Relaxed point defects in TlDyP2Se6 (P21)

Each is one defect in a periodic cell, named by the atoms that it adds and removes. Nearby atoms may have rearranged, and its site needn't be the most stable one. Unless it was free, the lattice is the bulk crystal's, which may come from another functional.

Tl in place of one Se atom (Dy6P12Se35Tl7, charge -1), relaxed in r2SCAN+rVV10:
60
Lattice="6.7501 7.5198 0.0135 6.5805 0 10.1815 6.9197 -7.5198 -10.1546" pbc="T T T"
P 12.372 -1.717 -8.717
Se 10.473 -3.329 -8.087
Se 6.116 -5.859 -7.385
P 11.577 -0.121 -7.282
Tl 8.991 -4.895 -6.108
Se 11.245 -0.733 -5.232
Tl 14.644 -0.292 -5.19
Tl 12.51 -3.667 -5.134
Tl 8.07 -0.044 -5.073
Tl 5.459 -3.8 -4.892
P 9.042 -3.711 -3.066
P 8.892 3.803 -3.005
Se 12.953 -5.861 -2.772
Se 7.485 -2.182 -2.701
Se 14.261 -2.039 -2.646
Se 12.985 1.421 -2.597
Se 6.132 1.479 -2.59
P 8.015 2.163 -1.763
P 14.88 2.184 -1.804
Se 10.68 4.39 -1.803
Se 9.634 0.649 -1.715
Se 16.459 0.638 -1.7
Se 10.654 -3.042 -1.629
Se 5.882 -0.588 -0.153
Se 12.658 -0.667 -0.076
Se 19.872 -0.187 -0.101
Dy 11.577 -5.387 0.026
Dy 8.66 -1.673 0.009
Dy 11.631 2.065 0.029
Dy 8.724 5.859 -0.024
Se 14.3 -4.345 0.181
Dy 15.481 -1.679 0.161
Dy 4.724 2.21 0.158
Se 7.612 3.124 0.202
Se 14.395 3.082 0.187
Se 10.653 4.374 1.746
Se 10.573 -3.103 1.844
P 5.485 -1.617 1.792
Se 2.853 0.536 1.774
Se 16.368 0.626 1.784
Se 9.61 0.709 1.804
P 12.158 -1.593 1.893
Se 7.269 5.155 2.588
Se 7.334 -2.294 2.687
Se 14.052 -2.321 2.718
Se 6.044 1.621 2.762
Se 12.81 1.637 2.814
P 4.616 0.011 3.044
P 11.322 0.08 3.094
Se 11.018 -0.654 5.078
Tl 7.883 0.101 5.077
Se 11.031 6.919 5.071
Se 15.735 3.069 5.177
Se 9.075 3.25 5.208
Tl 12.247 3.789 5.215
P 8.802 3.909 7.235
Se 14.064 5.424 7.489
P 7.857 2.248 8.38
Se 9.49 0.743 8.465
Se 10.537 4.515 8.547

Tl in place of one Se atom (Dy6P12Se35Tl7, charge -3), loosely relaxed in r2SCAN+rVV10:
60
Lattice="6.7501 7.5198 0.0135 6.5805 0 10.1815 6.9197 -7.5198 -10.1546" pbc="T T T"
Se 10.814 -3.136 -8.4
P 12.395 -1.604 -8.326
Se 6.232 -5.909 -7.395
P 11.514 0.029 -7.099
Se 11.223 -0.687 -5.112
Tl 14.849 0.051 -5.082
Se 9.248 -4.417 -4.968
Tl 5.638 -3.993 -4.972
Tl 12.344 -3.901 -5.015
Tl 8.223 0.335 -5.012
P 8.842 -3.576 -2.988
Tl 6.332 -1.382 -2.958
Se 5.777 1.845 -2.983
P 8.796 3.696 -2.928
Se 14.183 -2.123 -2.681
Se 12.904 -6.082 -2.584
Se 12.937 1.389 -2.507
P 7.757 1.849 -1.772
P 14.831 2.24 -1.792
Se 10.695 -3.217 -1.719
Se 10.041 0.365 -1.712
Se 16.402 0.652 -1.656
Se 10.645 4.375 -1.696
Se 6.65 -0.122 -0.377
Se 19.41 -0.648 -0.113
Dy 4.868 2.07 -0.122
Dy 11.575 -5.433 0.043
Se 12.837 -0.625 0.002
Dy 11.479 2.04 0.019
Dy 8.701 5.761 0.032
Dy 15.477 -1.67 0.074
Dy 8.985 -1.555 0.063
Se 7.458 3.229 0.092
Se 14.326 3.265 0.13
Se 14.347 -4.413 0.216
P 5.295 -1.816 1.536
Se 2.848 0.597 1.666
Se 10.732 -3.129 1.829
Se 9.626 0.652 1.843
Se 16.351 0.677 1.841
P 12.337 -1.606 1.926
Se 10.403 4.18 1.959
Se 7.228 -2.325 2.554
Se 5.997 1.541 2.64
Se 7.299 5.227 2.742
Se 14.134 -2.344 2.872
P 4.594 -0.124 2.865
Se 12.801 1.63 2.915
P 11.355 0.027 3.098
Tl 7.726 -0.011 4.882
Se 10.782 -0.848 4.96
Tl 12.28 4.008 5.044
Se 10.987 6.922 4.961
Se 9.068 3.131 5.193
Se 15.839 3.193 5.161
P 8.726 3.827 7.173
Se 14.146 5.507 7.38
Se 9.425 0.622 8.428
P 7.864 2.152 8.401
Se 10.436 4.487 8.449

Tl in place of one Se atom (Dy6P12Se35Tl7, charge +2, atomic moments summing to 0.7 μB), loosely relaxed in r2SCAN+rVV10:
60
Lattice="6.7501 7.5198 0.0135 6.5805 0 10.1815 6.9197 -7.5198 -10.1546" pbc="T T T"
Se 10.794 -3.118 -8.423
P 12.41 -1.624 -8.402
Se 6.319 -5.941 -7.463
P 11.58 0.015 -7.139
Tl 8.305 0.119 -5.275
Tl 5.655 -4.092 -5.164
Se 11.323 -0.699 -5.141
Tl 14.815 -0.093 -5.13
Se 9.273 -4.494 -4.976
Tl 12.425 -3.79 -4.995
Tl 6.449 -1.649 -3.082
P 8.841 -3.696 -3.032
P 8.949 3.781 -3.049
Se 14.186 -2.095 -2.681
Se 6.137 1.527 -2.699
Se 12.882 -6.017 -2.596
Se 12.89 1.404 -2.569
P 8.047 2.126 -1.822
P 14.762 2.189 -1.772
Se 10.514 -2.997 -1.704
Se 9.552 0.501 -1.743
Se 10.653 4.369 -1.712
Se 16.38 0.687 -1.65
Se 19.397 -0.632 -0.18
Se 12.633 -0.67 -0.081
Se 6.066 -0.622 -0.129
Dy 11.591 -5.398 0.049
Dy 15.442 -1.658 0.021
Dy 4.822 2.117 -0.01
Dy 8.672 5.86 -0.013
Dy 11.593 2.044 0.066
Se 7.653 3.074 0.144
Se 14.379 -4.399 0.193
Se 14.311 3.214 0.159
Dy 8.826 -1.62 0.302
Se 2.892 0.663 1.734
Se 10.654 4.417 1.732
P 5.518 -1.609 1.819
Se 10.692 -3.154 1.901
P 12.27 -1.604 1.91
Se 9.644 0.71 1.895
Se 16.381 0.686 1.87
Se 7.338 5.165 2.614
Se 14.134 -2.317 2.742
Se 6.071 1.671 2.71
Se 7.319 -2.345 2.777
Se 12.827 1.649 2.883
P 4.626 0.083 2.999
P 11.386 0.048 3.126
Se 4.317 -0.573 5.014
Tl 7.799 0.104 5.049
Se 10.887 -0.771 5.051
Se 15.861 3.1 5.126
Se 9.001 3.172 5.136
Tl 12.103 3.851 5.215
P 8.722 3.851 7.146
Se 14.096 5.372 7.42
Se 9.461 0.663 8.415
P 7.859 2.188 8.374
Se 10.471 4.462 8.393

Tl in place of one Se atom (Dy6P12Se35Tl7, charge -2, atomic moments summing to 0.6 μB), loosely relaxed in r2SCAN+rVV10:
60
Lattice="6.7501 7.5198 0.0135 6.5805 0 10.1815 6.9197 -7.5198 -10.1546" pbc="T T T"
Se 10.802 -3.129 -8.41
P 12.396 -1.608 -8.339
Se 6.247 -5.914 -7.407
P 11.522 0.029 -7.111
Se 11.242 -0.695 -5.126
Tl 14.846 0.036 -5.086
Tl 8.228 0.261 -5.101
Se 9.208 -4.409 -4.983
Tl 5.628 -3.995 -5.006
Tl 12.314 -3.897 -5.004
P 8.812 -3.586 -2.998
Se 5.952 1.808 -2.969
Tl 6.316 -1.412 -2.945
P 8.84 3.632 -2.898
Se 14.183 -2.134 -2.692
Se 12.907 -6.088 -2.589
Se 12.912 1.41 -2.518
Se 9.875 0.503 -1.771
P 14.801 2.244 -1.782
Se 10.646 -3.157 -1.707
Se 16.382 0.674 -1.658
P 7.833 1.847 -1.67
Se 10.641 4.349 -1.646
Se 6.665 -0.075 -0.351
Se 12.709 -0.648 -0.062
Se 19.412 -0.646 -0.121
Dy 4.855 2.096 -0.085
Dy 11.581 -5.432 0.036
Dy 15.439 -1.67 0.038
Dy 8.704 5.784 0.043
Dy 8.957 -1.565 0.111
Dy 11.523 2.085 0.067
Se 14.318 3.277 0.147
Se 14.364 -4.429 0.2
Se 7.528 3.207 0.164
P 5.339 -1.764 1.536
Se 2.861 0.613 1.667
Se 10.701 -3.152 1.85
Se 9.631 0.671 1.839
Se 16.358 0.682 1.831
P 12.292 -1.616 1.901
Se 10.454 4.224 1.946
Se 7.252 -2.309 2.575
Se 5.99 1.576 2.667
Se 7.304 5.214 2.725
Se 14.127 -2.326 2.792
P 4.606 -0.104 2.876
Se 12.819 1.617 2.886
P 11.355 0.03 3.091
Tl 7.707 -0.013 4.92
Se 10.795 -0.829 4.964
Tl 12.288 3.986 5.029
Se 10.994 6.907 4.96
Se 9.073 3.123 5.18
Se 15.83 3.137 5.186
P 8.732 3.818 7.16
Se 14.145 5.402 7.438
Se 9.459 0.622 8.406
P 7.874 2.142 8.383
Se 10.444 4.472 8.439

P in place of one Dy atom (Dy5P13Se36Tl6, charge -2), loosely relaxed in r2SCAN+rVV10:
60
Lattice="6.7501 7.5198 0.0135 6.5805 0 10.1815 6.9197 -7.5198 -10.1546" pbc="T T T"
Se 10.819 -3.087 -8.415
P 12.43 -1.573 -8.356
Se 6.221 -5.871 -7.384
P 11.529 0.05 -7.118
Se 9.082 -4.446 -5.15
Tl 5.561 -3.736 -5.079
Se 11.219 -0.704 -5.143
Tl 14.771 0.001 -5.133
Tl 8.054 0.065 -5.136
Tl 12.324 -3.858 -5.012
P 9.068 -3.745 -3.125
P 8.886 3.783 -2.996
Se 14.203 -2.114 -2.709
Se 7.577 -2.055 -2.624
Se 12.94 1.532 -2.576
Se 6.169 1.434 -2.544
Se 10.962 -3.339 -2.131
P 14.828 2.254 -1.774
Se 10.656 4.371 -1.768
Se 2.937 0.715 -1.685
Se 16.379 0.669 -1.653
P 8.05 2.144 -1.729
Se 9.645 0.647 -1.621
P 8.413 -1.825 -0.588
Se 12.662 -0.582 -0.162
Se 5.222 -0.8 -0.099
Se 19.484 -0.596 -0.119
Dy 11.579 -5.393 0.026
Dy 15.403 -1.642 0.024
Dy 8.916 5.92 0.042
Se 7.651 -4.096 0.125
Dy 4.838 2.071 0.084
Dy 11.572 2.126 0.095
Se 14.337 -4.4 0.173
Se 7.596 3.176 0.19
Se 10.661 -3.093 1.757
P 12.205 -1.582 1.796
Se 16.389 0.683 1.79
P 5.285 -1.674 1.923
Se 10.497 4.266 1.947
Se 2.757 0.784 1.96
Se 9.665 0.79 1.958
Se 14.106 -2.264 2.643
Se 6.077 1.504 2.711
Se 12.957 1.67 2.742
Se 7.336 5.205 2.681
Se 7.145 -2.321 2.767
P 11.433 0.131 3.044
P 4.511 0.04 3.126
Tl 8.043 -0.064 4.922
Se 11.228 -0.613 5.059
Se 9.038 3.105 5.172
Se 15.739 3.136 5.152
Tl 12.23 3.785 5.22
Se 11 6.907 5.162
P 8.743 3.831 7.153
Se 6.082 1.331 7.5
Se 14.12 5.456 7.479
P 7.868 2.171 8.365
Se 10.462 4.451 8.439

P in place of one Dy atom (Dy5P13Se36Tl6, charge -4), loosely relaxed in r2SCAN+rVV10:
60
Lattice="6.7501 7.5198 0.0135 6.5805 0 10.1815 6.9197 -7.5198 -10.1546" pbc="T T T"
Se 10.72 -3.123 -8.502
P 12.329 -1.615 -8.453
Se 6.275 -5.962 -7.566
P 11.494 0.065 -7.239
Se 11.154 -0.637 -5.251
Tl 14.757 -0.012 -5.229
Tl 5.738 -3.806 -5.12
Tl 8.038 0.123 -5.146
Se 9.178 -4.539 -5.048
Tl 12.229 -3.741 -4.848
P 8.873 -3.68 -3.073
Se 7.403 -2.12 -3.018
P 8.998 3.88 -3.014
Se 14.169 -1.949 -2.784
Se 12.781 -6.054 -2.724
Se 12.868 1.475 -2.655
Se 6.243 1.496 -2.606
Se 10.646 -3.106 -1.918
Se 9.777 0.751 -1.924
P 8.163 2.194 -1.856
P 14.712 2.237 -1.775
Se 10.756 4.383 -1.754
Se 16.314 0.699 -1.728
Se 3.561 0.193 -1.357
Se 19.384 -0.637 -0.236
Dy 11.564 -5.382 -0.111
Dy 15.375 -1.626 -0.067
Se 12.582 -0.624 -0.145
Se 14.233 -4.294 0.04
Se 6.575 -0.476 -0.048
Dy 11.555 2.119 -0.038
Dy 8.807 5.912 0.008
Dy 4.918 1.955 0.112
Se 7.699 3.113 0.13
Se 14.257 3.159 0.153
P 8.527 -1.056 0.6
Se 16.341 0.748 1.715
Se 10.711 -3.217 1.826
P 12.175 -1.641 1.803
Se 9.496 0.738 1.846
Se 10.473 4.336 1.801
P 5.39 -1.706 1.959
Se 2.782 0.655 1.953
Se 14.111 -2.183 2.647
Se 7.2 5.142 2.636
Se 12.628 1.676 2.785
Se 5.946 1.582 2.926
Se 7.087 -2.479 3.061
P 11.303 -0.021 3.072
P 4.507 -0.065 3.178
Se 11.034 -0.699 5.073
Tl 7.856 0.066 5.096
Se 8.931 3.196 5.096
Se 15.831 3.222 5.147
Se 10.905 6.801 5.21
Tl 12.135 3.758 5.359
P 8.562 3.838 7.119
Se 14.15 5.488 7.477
P 7.827 2.121 8.276
Se 10.355 4.393 8.367

P in place of one Dy atom (Dy5P13Se36Tl6, charge -1, atomic moments summing to 0.6 μB), relaxed in r2SCAN+rVV10:
60
Lattice="6.7501 7.5198 0.0135 6.5805 0 10.1815 6.9197 -7.5198 -10.1546" pbc="T T T"
Se 10.805 -3.092 -8.403
P 12.418 -1.586 -8.344
Se 6.261 -5.888 -7.387
P 11.548 0.053 -7.105
Tl 8.061 0.078 -5.151
Se 9.126 -4.386 -5.102
Tl 5.488 -3.74 -5.139
Se 11.238 -0.683 -5.128
Tl 14.821 -0.019 -5.143
Tl 12.392 -3.805 -4.976
P 9.012 -3.784 -3.076
P 8.883 3.815 -2.999
Se 7.495 -2.162 -2.664
Se 14.202 -2.103 -2.697
Se 12.952 -6.119 -2.619
Se 6.163 1.455 -2.589
Se 12.913 1.498 -2.577
Se 10.794 -3.198 -1.942
P 8.047 2.154 -1.76
P 14.804 2.17 -1.778
Se 10.652 4.406 -1.768
Se 9.635 0.663 -1.67
Se 16.398 0.651 -1.657
P 8.361 -2.026 -0.556
Se 5.527 -0.709 -0.157
Se 12.64 -0.591 -0.153
Se 19.467 -0.611 -0.112
Dy 15.405 -1.649 0.035
Dy 8.827 5.907 0.015
Dy 11.607 -5.4 0.063
Dy 4.837 2.083 0.065
Dy 11.5 2.117 0.089
Se 14.356 -4.395 0.195
Se 7.665 -4.211 0.173
Se 7.612 3.155 0.18
Se 10.666 -3.104 1.799
P 12.201 -1.573 1.813
Se 16.397 0.689 1.817
P 5.386 -1.63 1.857
Se 2.803 0.733 1.894
Se 10.545 4.357 1.857
Se 9.643 0.796 1.965
Se 7.202 -2.352 2.745
Se 14.106 -2.245 2.656
Se 6.067 1.585 2.749
Se 12.94 1.669 2.736
Se 7.33 5.193 2.687
P 11.414 0.134 3.05
P 4.564 0.044 3.085
Tl 8.011 -0.046 4.936
Se 11.209 -0.604 5.065
Se 11.042 6.872 5.105
Se 9.019 3.109 5.176
Se 15.731 3.152 5.153
Tl 12.22 3.766 5.183
P 8.739 3.836 7.162
Se 14.083 5.455 7.475
P 7.865 2.18 8.381
Se 10.464 4.453 8.437
Se 9.499 0.698 8.478

P in place of one Tl atom (Dy6P13Se36Tl5, charge +2), relaxed in r2SCAN+rVV10:
60
Lattice="6.7501 7.5198 0.0135 6.5805 0 10.1815 6.9197 -7.5198 -10.1546" pbc="T T T"
Se 10.822 -3.056 -8.388
P 12.491 -1.614 -8.371
Se 6.501 -5.887 -7.383
P 11.773 0.12 -7.172
Tl 12.335 -4.02 -5.105
Tl 5.595 -3.72 -5.088
Tl 7.919 -0.001 -5.056
Se 9.224 -4.451 -5.032
Se 11.582 -0.69 -5.021
P 13.838 -0.351 -4.38
P 8.95 -3.719 -3.063
P 8.972 3.748 -3.022
Se 13.054 1.288 -2.904
Se 7.442 -2.207 -2.703
Se 13.934 -2.073 -2.738
Se 12.9 -6.059 -2.619
Se 6.172 1.481 -2.617
P 8.065 2.136 -1.772
P 14.884 2.106 -1.833
Se 10.736 4.301 -1.762
Se 10.611 -3.134 -1.682
Se 9.642 0.586 -1.653
Se 16.449 0.578 -1.679
Se 5.881 -0.668 -0.179
Se 19.428 -0.638 -0.162
Se 12.647 -0.559 -0.093
Dy 8.607 -1.764 0.027
Dy 4.871 2.106 0.023
Dy 8.767 5.891 -0.035
Dy 11.633 -5.415 0.074
Se 14.323 -4.225 0.092
Se 14.205 2.942 0.103
Dy 15.461 -1.537 0.15
Se 7.685 3.121 0.186
Dy 11.302 2.113 0.265
Se 2.898 0.697 1.692
Se 10.648 -3.136 1.792
P 5.454 -1.592 1.814
P 12.211 -1.571 1.843
Se 10.548 4.464 1.816
Se 9.507 0.574 1.936
Se 16.458 0.734 2.043
Se 7.279 -2.412 2.653
Se 14.082 -2.28 2.689
Se 6.077 1.616 2.692
Se 7.398 5.239 2.68
Se 12.708 1.676 2.858
P 4.573 0.066 3.036
P 11.316 0.031 3.123
Tl 7.877 -0.034 4.981
Se 10.959 6.91 5.023
Se 11.094 -0.698 5.118
Se 9.014 3.208 5.064
Se 15.809 3.02 5.168
Tl 12.219 3.875 5.266
P 8.73 3.896 7.03
Se 14.165 5.393 7.46
P 7.832 2.273 8.312
Se 10.376 4.609 8.338
Se 9.469 0.808 8.395

P in place of one Tl atom (Dy6P13Se36Tl5, charge -2), loosely relaxed in r2SCAN+rVV10:
60
Lattice="6.7501 7.5198 0.0135 6.5805 0 10.1815 6.9197 -7.5198 -10.1546" pbc="T T T"
Se 10.736 -3.084 -8.414
P 12.359 -1.592 -8.358
Se 6.27 -5.914 -7.459
P 11.518 0.075 -7.131
Se 11.17 -0.65 -5.158
Tl 8.082 0.074 -5.154
Tl 5.762 -3.862 -5.064
Se 9.225 -4.543 -4.956
Tl 12.374 -3.771 -4.944
P 14.657 -0.758 -4.592
P 8.919 -3.7 -3.02
P 8.959 3.884 -2.967
Se 7.497 -2.072 -2.766
Se 13.869 -1.638 -2.76
Se 6.167 1.602 -2.703
Se 12.893 -6.119 -2.639
Se 12.822 1.652 -2.544
P 8.04 2.222 -1.788
Se 10.642 -3.097 -1.743
Se 9.66 0.71 -1.705
Se 16.349 0.691 -1.704
P 14.747 2.223 -1.748
Se 10.662 4.503 -1.672
Se 2.837 0.584 -1.572
Se 5.969 -0.55 -0.154
Se 19.359 -0.648 -0.157
Dy 15.426 -1.644 -0.059
Se 12.653 -0.585 -0.13
Dy 11.588 -5.443 0.01
Se 14.26 -4.313 0.024
Dy 8.7 -1.621 -0.019
Dy 4.776 2.138 0.02
Dy 11.575 2.178 0.095
Dy 8.668 5.912 0.101
Se 7.613 3.142 0.182
Se 14.355 3.178 0.225
Se 10.643 -3.093 1.725
P 12.241 -1.575 1.819
Se 2.963 0.676 1.808
Se 9.628 0.675 1.799
Se 16.362 0.697 1.787
Se 10.681 4.51 1.795
P 5.502 -1.431 1.857
Se 7.389 -2.245 2.605
Se 14.097 -2.298 2.659
Se 6.086 1.745 2.733
Se 7.287 5.253 2.687
Se 12.786 1.656 2.84
P 11.353 0.029 3.064
P 4.649 0.133 3.238
Se 11.046 -0.882 4.965
Tl 7.86 0.058 4.974
Se 15.864 3.174 5.217
Tl 12.394 3.947 5.16
Se 9.678 5.857 5.297
Se 9.918 2.25 5.504
P 8.901 3.756 6.747
Se 14.093 5.469 7.494
P 7.914 2.206 8.235
Se 10.328 4.363 8.462

P in place of one Tl atom (Dy6P13Se36Tl5, charge -4), loosely relaxed in r2SCAN+rVV10:
60
Lattice="6.7501 7.5198 0.0135 6.5805 0 10.1815 6.9197 -7.5198 -10.1546" pbc="T T T"
Se 10.845 -3.095 -8.418
P 12.43 -1.553 -8.331
Se 6.235 -5.87 -7.387
P 11.519 0.072 -7.095
Se 11.126 -0.669 -5.141
Tl 12.486 -3.8 -5.016
Tl 8.006 0.161 -5.025
Se 9.32 -4.599 -4.948
Tl 5.601 -3.899 -4.895
P 14.556 -0.696 -4.55
P 9.012 -3.751 -3.017
Se 5.861 1.849 -2.973
P 8.788 3.627 -2.881
Se 7.579 -2.125 -2.779
Se 13.85 -1.622 -2.703
Se 12.877 -6.104 -2.639
Se 12.856 1.561 -2.432
Se 10.739 -3.143 -1.75
Se 10.054 0.569 -1.685
Se 16.415 0.664 -1.657
P 7.771 1.899 -1.726
P 14.819 2.207 -1.721
Se 10.586 4.374 -1.737
Se 6.087 -0.504 -0.25
Dy 8.85 -1.541 -0.106
Se 19.395 -0.598 -0.135
Dy 4.849 2.158 -0.116
Dy 11.591 -5.426 0.047
Se 14.273 -4.314 0.022
Dy 15.517 -1.659 0.02
Se 12.862 -0.561 0.032
Dy 8.68 5.879 0.007
Dy 11.551 2.138 0.072
Se 14.424 3.218 0.22
Se 7.533 3.256 0.173
Se 10.686 -3.048 1.718
P 5.532 -1.433 1.747
Se 3 0.676 1.656
Se 10.686 4.52 1.714
Se 9.656 0.661 1.831
Se 16.368 0.682 1.816
P 12.337 -1.58 1.923
Se 7.396 -2.233 2.547
Se 6.117 1.697 2.692
Se 7.354 5.351 2.738
Se 14.129 -2.38 2.819
Se 12.765 1.692 2.924
P 11.366 0.03 3.125
P 4.653 0.1 3.125
Se 11.001 -0.867 5.031
Tl 7.833 -0.113 5.046
Se 9.43 2.522 5.137
Tl 12.214 4.039 5.126
Se 15.746 3.122 5.222
Se 9.663 6.06 5.446
P 8.835 3.903 6.735
Se 14.054 5.367 7.497
P 7.904 2.25 8.189
Se 9.387 0.606 8.474
Se 10.345 4.371 8.468

P in place of one Tl atom (Dy6P13Se36Tl5, charge +1, atomic moments summing to 0.6 μB), loosely relaxed in r2SCAN+rVV10:
60
Lattice="6.7501 7.5198 0.0135 6.5805 0 10.1815 6.9197 -7.5198 -10.1546" pbc="T T T"
Se 10.811 -3.06 -8.369
P 12.446 -1.586 -8.334
Se 6.361 -5.838 -7.416
P 11.624 0.173 -7.233
Tl 5.644 -3.663 -5.086
Se 11.469 -0.6 -5.053
Tl 8.057 0.022 -5.133
Se 9.209 -4.506 -5.033
Tl 12.399 -3.941 -4.993
P 13.562 0.017 -4.508
P 8.957 -3.718 -3.083
P 8.96 3.784 -2.99
Se 12.922 1.517 -2.781
Se 7.492 -2.152 -2.739
Se 14.205 -2.163 -2.733
Se 12.943 -6.121 -2.613
Se 6.195 1.452 -2.626
Se 10.655 -3.124 -1.753
P 14.872 2.138 -1.843
P 8.053 2.152 -1.759
Se 2.937 0.625 -1.748
Se 9.653 0.621 -1.661
Se 16.416 0.594 -1.743
Se 10.704 4.376 -1.723
Se 12.658 -0.582 -0.155
Se 5.906 -0.657 -0.142
Se 19.428 -0.65 -0.14
Dy 11.636 -5.429 0.013
Dy 8.652 -1.731 0.005
Dy 15.44 -1.671 0.007
Dy 4.85 2.086 0.044
Dy 8.721 5.869 0.027
Se 14.253 3.008 0.101
Se 14.397 -4.419 0.165
Dy 11.397 2.114 0.208
Se 7.642 3.103 0.209
Se 10.654 -3.123 1.745
Se 2.875 0.694 1.716
P 5.45 -1.588 1.838
P 12.227 -1.57 1.799
Se 10.566 4.437 1.833
Se 9.554 0.607 1.888
Se 16.372 0.738 1.856
Se 14.096 -2.296 2.636
Se 7.299 -2.379 2.658
Se 6.042 1.606 2.774
Se 12.756 1.674 2.842
Se 7.346 5.304 2.767
P 11.348 0.04 3.088
P 4.528 0.053 3.07
Tl 7.891 -0.039 5.025
Se 10.83 6.882 5.027
Se 11.09 -0.691 5.073
Se 9.068 3.046 5.159
Se 15.832 3.071 5.197
Tl 12.179 3.877 5.262
P 8.777 3.776 7.136
Se 14.117 5.391 7.485
P 7.905 2.124 8.364
Se 10.489 4.423 8.417

P in place of one Tl atom (Dy6P13Se36Tl5, charge -1, atomic moments summing to 0.5 μB), loosely relaxed in r2SCAN+rVV10:
60
Lattice="6.7501 7.5198 0.0135 6.5805 0 10.1815 6.9197 -7.5198 -10.1546" pbc="T T T"
Se 10.843 -3.069 -8.372
P 12.451 -1.548 -8.344
Se 6.32 -5.855 -7.406
P 11.606 0.099 -7.088
Tl 12.355 -3.834 -5.123
Se 11.26 -0.662 -5.122
Tl 8.14 0.022 -5.149
Tl 5.672 -3.853 -4.973
Se 9.215 -4.572 -4.947
P 14.744 -0.721 -4.522
P 8.925 -3.746 -3.009
P 8.918 3.86 -3.035
Se 7.496 -2.125 -2.75
Se 14.085 -2.065 -2.775
Se 12.898 -6.019 -2.662
Se 6.178 1.519 -2.69
Se 12.882 1.473 -2.537
P 8.044 2.206 -1.814
Se 10.66 4.484 -1.79
Se 10.625 -3.1 -1.711
Se 9.644 0.678 -1.722
P 14.764 2.176 -1.716
Se 16.379 0.674 -1.606
Se 5.939 -0.621 -0.189
Se 12.693 -0.587 -0.106
Se 19.43 -0.576 -0.141
Se 14.321 -4.273 0.035
Dy 8.673 -1.651 0.006
Dy 4.842 2.088 0.009
Dy 8.712 5.934 -0.017
Dy 11.622 -5.402 0.054
Dy 15.495 -1.612 0.109
Dy 11.558 2.146 0.067
Se 7.64 3.153 0.152
Se 14.332 3.155 0.238
Se 2.906 0.7 1.649
Se 10.628 4.464 1.729
Se 10.629 -3.09 1.77
P 12.238 -1.583 1.845
P 5.44 -1.481 1.818
Se 9.614 0.674 1.816
Se 16.413 0.71 1.87
Se 7.29 -2.293 2.641
Se 7.389 5.256 2.629
Se 14.077 -2.319 2.72
Se 6.084 1.642 2.686
Se 12.779 1.661 2.824
P 11.342 0.044 3.085
P 4.542 0.107 3.115
Se 11.029 -0.73 5.047
Tl 7.856 -0.061 5.016
Se 9.081 2.782 5.123
Se 15.764 3.162 5.139
Tl 12.257 3.756 5.126
Se 9.88 6.022 5.682
P 8.961 4.027 6.899
Se 14.037 5.426 7.473
P 7.898 2.333 8.19
Se 9.445 0.744 8.399
Se 10.458 4.367 8.583

P in place of one Tl atom (Dy6P13Se36Tl5, charge -3, atomic moments summing to 0.5 μB), loosely relaxed in r2SCAN+rVV10:
60
Lattice="6.7501 7.5198 0.0135 6.5805 0 10.1815 6.9197 -7.5198 -10.1546" pbc="T T T"
Se 10.732 -3.088 -8.47
P 12.373 -1.617 -8.372
Se 6.264 -5.943 -7.438
P 11.516 0.035 -7.128
Se 11.156 -0.714 -5.166
Tl 8.094 0.051 -5.155
Tl 5.789 -3.856 -5.068
Se 9.328 -4.475 -4.953
Tl 12.625 -3.679 -4.82
P 14.708 -0.573 -4.438
P 8.949 -3.698 -3.016
P 8.957 3.865 -2.986
Se 7.513 -2.075 -2.753
Se 13.858 -1.631 -2.668
Se 6.168 1.599 -2.73
Se 12.847 -6.135 -2.611
Se 12.817 1.673 -2.55
P 8.037 2.208 -1.8
P 14.756 2.215 -1.761
Se 10.642 -3.096 -1.701
Se 9.662 0.699 -1.703
Se 16.362 0.695 -1.689
Se 10.654 4.485 -1.682
Se 2.796 0.58 -1.565
Se 19.357 -0.651 -0.167
Se 5.981 -0.55 -0.158
Dy 15.377 -1.654 -0.111
Se 12.615 -0.639 -0.117
Dy 11.596 -5.451 0.028
Dy 8.703 -1.627 -0.002
Dy 4.747 2.137 -0.028
Se 14.247 -4.344 0.059
Dy 11.585 2.15 0.092
Dy 8.657 5.892 0.078
Se 7.6 3.126 0.166
Se 14.355 3.167 0.217
Se 10.624 -3.114 1.77
Se 2.964 0.65 1.755
Se 9.619 0.679 1.809
Se 16.364 0.678 1.794
Se 10.691 4.494 1.768
P 12.21 -1.581 1.859
P 5.502 -1.432 1.851
Se 7.392 -2.232 2.612
Se 14.081 -2.287 2.681
Se 6.044 1.753 2.727
Se 7.304 5.237 2.671
Se 12.786 1.633 2.842
P 11.331 0.025 3.093
P 4.623 0.128 3.227
Se 11.012 -0.869 5
Tl 7.818 0.13 5.004
Tl 12.335 3.966 5.127
Se 15.887 3.145 5.206
Se 9.697 5.847 5.278
Se 9.943 2.249 5.472
P 8.912 3.868 6.58
Se 14.086 5.446 7.468
P 7.89 2.245 8.208
Se 10.281 4.359 8.414
